Relaxed point defects in Ni31O32Li2 (P-3m1)

Each is one defect in a periodic cell, named by the atoms that it adds and removes. Nearby atoms may have rearranged, and its site needn't be the most stable one. Unless it was free, the lattice is the bulk crystal's, which may come from another functional.

One Ni vacancy (Li18Ni278O288, net moment 14 μB), relaxed in r2SCAN+U:
584
Lattice="-8.9039 0 0 4.4519 -7.711 0 0 0 77.3392" pbc="T T T"
Ni -1.487 -7.71 0.007
Ni 1.481 -7.71 0.007
Ni 4.449 -7.71 0.007
Ni -2.971 -5.139 0.007
Ni -0.003 -5.139 0.007
Ni 2.965 -5.139 0.007
Ni -4.455 -2.569 0.007
Ni -1.487 -2.569 0.007
Ni 1.481 -2.569 0.007
O -4.455 -5.996 1.211
O -1.487 -5.996 1.211
O 1.481 -5.996 1.211
O -5.939 -3.426 1.211
O -2.971 -3.426 1.211
O -0.003 -3.426 1.211
O -7.423 -0.855 1.211
O -4.455 -0.855 1.211
O -1.487 -0.855 1.211
Ni -2.971 -6.853 2.414
Ni -0.003 -6.853 2.414
Ni 2.965 -6.853 2.414
Ni -4.455 -4.283 2.414
Ni -1.487 -4.283 2.414
Ni 1.481 -4.283 2.414
Ni -5.939 -1.712 2.414
Ni -2.971 -1.712 2.414
Ni -0.003 -1.712 2.414
O -1.487 -7.71 3.618
O 1.481 -7.71 3.618
O 4.449 -7.71 3.618
O -2.971 -5.139 3.618
O -0.003 -5.139 3.618
O 2.965 -5.139 3.618
O -4.455 -2.569 3.618
O -1.487 -2.569 3.618
O 1.481 -2.569 3.618
Ni -4.455 -5.996 4.82
Ni -1.487 -5.996 4.82
Ni 1.481 -5.996 4.82
Ni -5.939 -3.426 4.82
Ni -2.971 -3.426 4.82
Ni -0.003 -3.426 4.82
Ni -7.423 -0.855 4.82
Ni -4.455 -0.855 4.82
Ni -1.487 -0.856 4.82
O -2.971 -6.853 6.024
O -0.003 -6.853 6.024
O 2.965 -6.853 6.024
O -4.455 -4.282 6.024
O -1.487 -4.282 6.024
O 1.481 -4.283 6.024
O -5.939 -1.712 6.024
O -2.971 -1.712 6.024
O -0.003 -1.712 6.024
Ni -1.487 -7.71 7.226
Ni 1.481 -7.71 7.226
Ni 4.449 -7.71 7.226
Ni -2.971 -5.139 7.226
Ni -0.003 -5.139 7.226
Ni 2.965 -5.139 7.226
Ni -4.455 -2.569 7.226
Ni -1.487 -2.569 7.226
Ni 1.481 -2.569 7.226
O -4.455 -5.996 8.43
O -1.487 -5.996 8.43
O 1.481 -5.996 8.43
O -5.939 -3.426 8.43
O -2.971 -3.426 8.43
O -0.003 -3.426 8.43
O -7.423 -0.855 8.43
O -4.455 -0.855 8.43
O -1.487 -0.855 8.43
Ni -2.971 -6.853 9.632
Ni -0.003 -6.853 9.632
Ni 2.965 -6.853 9.632
Ni -4.455 -4.282 9.632
Ni -1.487 -4.282 9.632
Ni 1.481 -4.282 9.632
Ni -5.939 -1.712 9.632
Ni -2.971 -1.712 9.632
Ni -0.003 -1.712 9.632
O -1.487 -7.709 10.836
O 1.481 -7.709 10.836
O 4.449 -7.709 10.836
O -2.971 -5.139 10.836
O -0.003 -5.139 10.836
O 2.965 -5.139 10.836
O -4.455 -2.569 10.836
O -1.487 -2.569 10.836
O 1.481 -2.569 10.836
Ni -4.455 -5.996 12.038
Ni -1.487 -5.996 12.038
Ni 1.481 -5.996 12.038
Ni -5.939 -3.426 12.038
Ni -2.971 -3.426 12.038
Ni -0.003 -3.426 12.038
Ni -7.423 -0.855 12.038
Ni -4.455 -0.855 12.038
Ni -1.487 -0.855 12.038
O -2.971 -6.853 13.242
O -0.003 -6.853 13.242
O 2.965 -6.853 13.242
O -4.455 -4.282 13.242
O -1.487 -4.282 13.242
O 1.481 -4.282 13.242
O -5.939 -1.712 13.242
O -2.971 -1.712 13.242
O -0.003 -1.712 13.242
Ni -1.487 -7.709 14.444
Ni 1.481 -7.709 14.444
Ni 4.449 -7.709 14.444
Ni -2.971 -5.139 14.444
Ni -0.003 -5.139 14.444
Ni 2.965 -5.139 14.444
Ni -4.455 -2.569 14.444
Ni -1.487 -2.569 14.444
Ni 1.481 -2.569 14.444
O -4.455 -5.996 15.648
O -1.487 -5.996 15.648
O 1.481 -5.996 15.648
O -5.939 -3.425 15.648
O -2.971 -3.425 15.648
O -0.003 -3.425 15.648
O -7.423 -0.855 15.648
O -4.455 -0.855 15.648
O -1.487 -0.855 15.648
Ni -2.971 -6.852 16.85
Ni -0.003 -6.852 16.85
Ni 2.965 -6.852 16.85
Ni -4.455 -4.282 16.85
Ni -1.487 -4.282 16.85
Ni 1.481 -4.282 16.85
Ni -5.939 -1.712 16.85
Ni -2.971 -1.712 16.85
Ni -0.003 -1.712 16.85
O -1.487 -7.709 18.054
O 1.481 -7.709 18.054
O 4.449 -7.709 18.054
O -2.971 -5.139 18.054
O -0.003 -5.139 18.054
O 2.965 -5.139 18.054
O -4.455 -2.569 18.054
O -1.487 -2.569 18.054
O 1.481 -2.569 18.054
Ni -4.455 -5.996 19.256
Ni -1.487 -5.996 19.256
Ni 1.481 -5.996 19.256
Ni -5.939 -3.425 19.256
Ni -2.971 -3.425 19.256
Ni -0.003 -3.425 19.256
Ni -7.423 -0.855 19.256
Ni -4.455 -0.855 19.256
Ni -1.487 -0.855 19.256
O -2.971 -6.852 20.46
O -0.003 -6.852 20.46
O 2.965 -6.852 20.46
O -4.455 -4.282 20.46
O -1.487 -4.282 20.46
O 1.481 -4.282 20.46
O -5.939 -1.712 20.46
O -2.971 -1.712 20.46
O -0.003 -1.712 20.46
Ni -1.487 -7.709 21.663
Ni 1.481 -7.709 21.663
Ni 4.448 -7.709 21.663
Ni -2.971 -5.139 21.663
Ni -0.003 -5.139 21.663
Ni 2.965 -5.139 21.663
Ni -4.455 -2.568 21.663
Ni -1.487 -2.568 21.663
Ni 1.481 -2.568 21.663
O -4.455 -5.995 22.866
O -1.487 -5.995 22.866
O 1.481 -5.995 22.866
O -5.939 -3.425 22.866
O -2.971 -3.425 22.866
O -0.003 -3.425 22.866
O -7.423 -0.855 22.866
O -4.455 -0.855 22.866
O -1.487 -0.855 22.866
Ni -2.971 -6.852 24.069
Ni -0.003 -6.852 24.069
Ni 2.965 -6.852 24.069
Ni -4.455 -4.282 24.069
Ni -1.487 -4.282 24.069
Ni 1.481 -4.282 24.069
Ni -5.939 -1.712 24.069
Ni -2.971 -1.712 24.069
Ni -0.003 -1.712 24.069
O -1.487 -7.709 25.272
O 1.481 -7.709 25.273
O 4.448 -7.709 25.273
O -2.971 -5.139 25.273
O -0.003 -5.139 25.273
O 2.964 -5.139 25.273
O -4.455 -2.568 25.273
O -1.487 -2.568 25.273
O 1.48 -2.568 25.272
Ni -4.455 -5.995 26.475
Ni -1.487 -5.995 26.475
Ni 1.481 -5.995 26.475
Ni -5.939 -3.425 26.475
Ni -2.971 -3.425 26.475
Ni -0.003 -3.425 26.475
Ni -7.423 -0.855 26.475
Ni -4.455 -0.855 26.475
Ni -1.487 -0.855 26.475
O -2.972 -6.852 27.679
O -0.003 -6.852 27.679
O 2.964 -6.852 27.68
O -4.456 -4.282 27.679
O -1.487 -4.282 27.679
O 1.481 -4.282 27.679
O -5.94 -1.711 27.678
O -2.971 -1.711 27.679
O -0.003 -1.711 27.679
Ni -1.488 -7.709 28.881
Ni 1.481 -7.709 28.882
Ni 4.449 -7.709 28.882
Ni -2.972 -5.139 28.881
Ni -0.003 -5.139 28.881
Ni 2.965 -5.139 28.882
Ni -4.456 -2.568 28.881
Ni -1.487 -2.568 28.881
Ni 1.481 -2.568 28.881
O -4.455 -5.997 30.086
O -1.487 -5.997 30.086
O 1.48 -5.995 30.087
O -5.94 -3.424 30.085
O -2.972 -3.424 30.082
O -0.001 -3.425 30.086
O -7.423 -0.855 30.086
O -4.457 -0.854 30.085
O -1.486 -0.854 30.086
Ni -2.974 -6.851 31.29
Ni -0.002 -6.853 31.287
Ni 2.966 -6.853 31.294
Ni -4.455 -4.283 31.288
Ni -1.489 -4.281 31.283
Ni 1.483 -4.282 31.287
Ni -5.94 -1.71 31.288
Ni -2.97 -1.711 31.288
Ni -0.005 -1.709 31.29
O -5.935 -5.132 32.482
O -2.965 -5.134 32.492
O -0.011 -5.134 32.5
O -7.421 -2.561 32.491
O -4.459 -2.566 32.489
O -1.488 -2.576 32.492
O -8.9 -0.002 32.495
O -5.945 -0.003 32.492
O -2.975 -0.005 32.482
Ni -4.457 -6.006 33.717
Ni -1.482 -6.009 33.677
Ni 1.489 -6 33.699
Ni -5.944 -3.428 33.693
Ni -2.981 -3.42 33.678
Ni 0.012 -3.422 33.676
Ni -7.441 -0.845 33.718
Ni -4.455 -0.849 33.693
Ni -1.479 -0.848 33.717
O -0.003 -6.853 34.896
O -2.927 -6.782 34.877
O 2.941 -6.839 34.854
O -4.433 -4.286 34.895
O 1.479 -4.281 34.894
O -0.039 -1.782 34.874
O -5.943 -1.709 34.873
O -2.955 -1.73 34.896
O -1.562 -4.243 35.026
Ni 1.534 -7.688 36.127
Li 4.395 -7.678 36.083
Ni 2.974 -5.195 36.126
Ni -2.974 -5.146 36.093
Ni 0.016 -5.15 36.098
Ni -4.465 -2.563 36.083
Ni -1.482 -2.563 36.092
Ni -7.431 -2.544 36.098
Ni -5.963 -0.003 36.098
O -4.34 -5.9 37.177
O -1.514 -0.999 37.179
O -1.51 -5.985 37.285
O 1.473 -5.991 37.266
O -5.935 -3.432 37.298
O -2.956 -3.438 37.258
O -0.025 -3.41 37.284
O -7.388 -0.875 37.321
O -4.447 -0.856 37.298
Li -2.998 -6.893 37.917
Li 0.001 -6.853 37.95
Li 1.482 -4.285 37.949
Li 0.018 -1.666 37.917
Li -4.455 -4.254 37.969
Li -1.482 -4.285 37.971
Li -5.924 -1.721 37.958
Li -2.996 -1.729 37.968
Li -4.567 -6.063 39.278
Li 1.617 -6.074 39.263
Li -1.486 -0.725 39.278
Li -1.501 -6.009 39.382
Li -5.946 -3.43 39.393
Li -2.966 -3.43 39.416
Li 0.001 -3.406 39.382
Li -7.413 -0.861 39.377
Li -4.455 -0.848 39.393
O -2.995 -6.851 40.004
O 0.015 -6.845 39.998
O -4.459 -4.302 39.996
O -1.482 -4.285 40.007
O 1.483 -4.302 39.998
O -5.932 -1.716 40.038
O -2.956 -1.7 39.996
O -0.016 -1.692 40.004
O 2.972 -6.857 40.174
Ni -1.487 -7.706 41.236
Ni -2.985 -5.153 41.221
Ni 0.013 -5.149 41.212
Ni -4.452 -2.571 41.238
Ni -1.483 -2.551 41.221
Ni 1.478 -2.571 41.236
Ni 1.483 -7.708 41.253
Ni 2.964 -5.142 41.254
Ni 0 -0.001 41.255
O -1.486 -5.998 42.435
O -5.939 -3.423 42.444
O -2.97 -3.427 42.433
O -0.002 -3.426 42.435
O -7.416 -0.859 42.447
O -4.457 -0.857 42.444
O -4.445 -5.99 42.471
O 1.473 -5.991 42.469
O -1.487 -0.868 42.471
Ni -0.005 -6.852 43.65
Ni -1.485 -4.284 43.636
Ni 1.479 -4.282 43.65
Ni -5.938 -1.713 43.65
Ni -2.967 -6.852 43.651
Ni 2.966 -6.853 43.653
Ni -4.451 -4.282 43.65
Ni -2.97 -1.716 43.65
Ni -0.002 -1.716 43.651
O -2.966 -5.138 44.855
O -0.006 -5.138 44.855
O 2.966 -5.138 44.858
O -4.454 -2.57 44.855
O -1.486 -2.575 44.855
O 1.482 -2.57 44.855
O -5.938 0 44.855
O -2.972 0 44.858
O 0 0 44.858
Ni -4.453 -5.996 46.056
Ni -1.486 -5.996 46.056
Ni 1.481 -5.996 46.056
Ni -5.938 -3.426 46.057
Ni -2.969 -3.427 46.056
Ni -0.003 -3.427 46.056
Ni -7.422 -0.856 46.057
Ni -4.454 -0.856 46.057
Ni -1.486 -0.857 46.056
O -2.97 -6.853 47.262
O -0.002 -6.853 47.262
O 2.966 -6.853 47.261
O -4.454 -4.283 47.262
O -1.486 -4.283 47.263
O 1.481 -4.283 47.262
O -5.938 -1.713 47.262
O -2.97 -1.713 47.262
O -0.002 -1.713 47.262
Ni -1.486 -7.71 48.463
Ni 1.482 -7.71 48.463
Ni 4.45 -7.71 48.463
Ni -2.97 -5.14 48.464
Ni -0.002 -5.14 48.464
Ni 2.966 -5.14 48.463
Ni -4.454 -2.57 48.463
Ni -1.486 -2.57 48.464
Ni 1.482 -2.57 48.464
O -4.454 -5.997 49.669
O -1.486 -5.997 49.669
O 1.482 -5.997 49.669
O -5.938 -3.426 49.669
O -2.97 -3.426 49.669
O -0.002 -3.426 49.669
O -7.422 -0.856 49.669
O -4.454 -0.856 49.669
O -1.486 -0.856 49.669
Ni -2.97 -6.853 50.871
Ni -0.002 -6.853 50.871
Ni 2.966 -6.853 50.871
Ni -4.454 -4.283 50.871
Ni -1.486 -4.283 50.871
Ni 1.482 -4.283 50.871
Ni -5.938 -1.713 50.871
Ni -2.97 -1.713 50.871
Ni -0.002 -1.713 50.871
O -1.486 -7.71 52.076
O 1.482 -7.71 52.076
O 4.449 -7.71 52.076
O -2.97 -5.14 52.076
O -0.002 -5.14 52.076
O 2.966 -5.14 52.076
O -4.454 -2.569 52.076
O -1.486 -2.569 52.076
O 1.482 -2.569 52.076
Ni -4.454 -5.997 53.278
Ni -1.486 -5.997 53.278
Ni 1.482 -5.997 53.278
Ni -5.938 -3.426 53.278
Ni -2.97 -3.426 53.278
Ni -0.002 -3.426 53.278
Ni -7.422 -0.856 53.278
Ni -4.454 -0.856 53.278
Ni -1.486 -0.856 53.278
O -2.97 -6.853 54.483
O -0.003 -6.853 54.483
O 2.965 -6.853 54.483
O -4.454 -4.283 54.483
O -1.487 -4.283 54.483
O 1.481 -4.283 54.483
O -5.938 -1.713 54.483
O -2.97 -1.713 54.483
O -0.002 -1.713 54.483
Ni -1.487 -7.71 55.685
Ni 1.481 -7.71 55.685
Ni 4.449 -7.71 55.685
Ni -2.971 -5.14 55.685
Ni -0.003 -5.14 55.685
Ni 2.965 -5.14 55.685
Ni -4.455 -2.569 55.685
Ni -1.487 -2.569 55.685
Ni 1.481 -2.569 55.685
O -4.455 -5.997 56.89
O -1.487 -5.997 56.89
O 1.481 -5.997 56.89
O -5.939 -3.426 56.89
O -2.971 -3.426 56.89
O -0.003 -3.426 56.89
O -7.422 -0.856 56.89
O -4.455 -0.856 56.89
O -1.487 -0.856 56.89
Ni -2.971 -6.853 58.092
Ni -0.003 -6.853 58.092
Ni 2.965 -6.853 58.092
Ni -4.455 -4.283 58.092
Ni -1.487 -4.283 58.092
Ni 1.481 -4.283 58.092
Ni -5.939 -1.713 58.092
Ni -2.971 -1.713 58.092
Ni -0.003 -1.713 58.092
O -1.487 -7.71 59.297
O 1.481 -7.71 59.297
O 4.449 -7.71 59.297
O -2.971 -5.14 59.297
O -0.003 -5.14 59.297
O 2.965 -5.14 59.297
O -4.455 -2.569 59.297
O -1.487 -2.569 59.297
O 1.481 -2.569 59.297
Ni -4.455 -5.996 60.499
Ni -1.487 -5.997 60.499
Ni 1.481 -5.996 60.499
Ni -5.939 -3.426 60.499
Ni -2.971 -3.426 60.499
Ni -0.003 -3.426 60.499
Ni -7.423 -0.856 60.499
Ni -4.455 -0.856 60.499
Ni -1.487 -0.856 60.499
O -2.971 -6.853 61.704
O -0.003 -6.853 61.704
O 2.965 -6.853 61.704
O -4.455 -4.283 61.704
O -1.487 -4.283 61.704
O 1.481 -4.283 61.704
O -5.939 -1.713 61.704
O -2.971 -1.713 61.704
O -0.003 -1.713 61.704
Ni -1.487 -7.71 62.906
Ni 1.481 -7.71 62.906
Ni 4.449 -7.71 62.906
Ni -2.971 -5.14 62.906
Ni -0.003 -5.14 62.906
Ni 2.965 -5.14 62.906
Ni -4.455 -2.569 62.906
Ni -1.487 -2.569 62.906
Ni 1.481 -2.569 62.906
O -4.455 -5.996 64.11
O -1.487 -5.996 64.111
O 1.481 -5.996 64.111
O -5.939 -3.426 64.11
O -2.971 -3.426 64.111
O -0.003 -3.426 64.111
O -7.423 -0.856 64.11
O -4.455 -0.856 64.111
O -1.487 -0.856 64.111
Ni -2.971 -6.853 65.313
Ni -0.003 -6.853 65.313
Ni 2.965 -6.853 65.313
Ni -4.455 -4.283 65.313
Ni -1.487 -4.283 65.313
Ni 1.481 -4.283 65.313
Ni -5.939 -1.713 65.313
Ni -2.971 -1.713 65.313
Ni -0.003 -1.713 65.313
O -1.487 -7.71 66.517
O 1.481 -7.71 66.517
O 4.449 -7.71 66.517
O -2.971 -5.14 66.517
O -0.003 -5.14 66.517
O 2.965 -5.14 66.517
O -4.455 -2.569 66.517
O -1.487 -2.569 66.517
O 1.481 -2.569 66.517
Ni -4.455 -5.996 67.72
Ni -1.487 -5.996 67.72
Ni 1.481 -5.996 67.72
Ni -5.939 -3.426 67.72
Ni -2.971 -3.426 67.72
Ni -0.003 -3.426 67.72
Ni -7.423 -0.856 67.72
Ni -4.455 -0.856 67.72
Ni -1.487 -0.856 67.72
O -2.971 -6.853 68.924
O -0.003 -6.853 68.924
O 2.965 -6.853 68.924
O -4.455 -4.283 68.924
O -1.487 -4.283 68.924
O 1.481 -4.283 68.924
O -5.939 -1.712 68.924
O -2.971 -1.712 68.924
O -0.003 -1.712 68.924
Ni -1.487 -7.71 70.127
Ni 1.481 -7.71 70.127
Ni 4.449 -7.71 70.127
Ni -2.971 -5.14 70.127
Ni -0.003 -5.139 70.127
Ni 2.965 -5.14 70.127
Ni -4.455 -2.569 70.127
Ni -1.487 -2.569 70.127
Ni 1.481 -2.569 70.127
O -4.455 -5.996 71.331
O -1.487 -5.996 71.331
O 1.481 -5.996 71.331
O -5.939 -3.426 71.331
O -2.971 -3.426 71.331
O -0.003 -3.426 71.331
O -7.423 -0.856 71.331
O -4.455 -0.856 71.331
O -1.487 -0.856 71.331
Ni -2.971 -6.853 72.534
Ni -0.003 -6.853 72.534
Ni 2.965 -6.853 72.534
Ni -4.455 -4.283 72.534
Ni -1.487 -4.283 72.534
Ni 1.481 -4.283 72.534
Ni -5.939 -1.712 72.534
Ni -2.971 -1.712 72.534
Ni -0.003 -1.712 72.534
O -1.487 -7.71 73.738
O 1.481 -7.71 73.738
O 4.449 -7.71 73.738
O -2.971 -5.14 73.738
O -0.003 -5.139 73.738
O 2.965 -5.139 73.738
O -4.455 -2.569 73.738
O -1.487 -2.569 73.738
O 1.481 -2.569 73.738
Ni -4.455 -5.996 74.94
Ni -1.487 -5.996 74.94
Ni 1.481 -5.996 74.94
Ni -5.939 -3.426 74.94
Ni -2.971 -3.426 74.94
Ni -0.003 -3.426 74.94
Ni -7.423 -0.856 74.94
Ni -4.455 -0.856 74.94
Ni -1.487 -0.855 74.94
O -2.971 -6.853 76.144
O -0.003 -6.853 76.144
O 2.965 -6.853 76.144
O -4.455 -4.283 76.144
O -1.487 -4.283 76.144
O 1.481 -4.283 76.144
O -5.939 -1.712 76.144
O -2.971 -1.712 76.144
O -0.003 -1.712 76.144
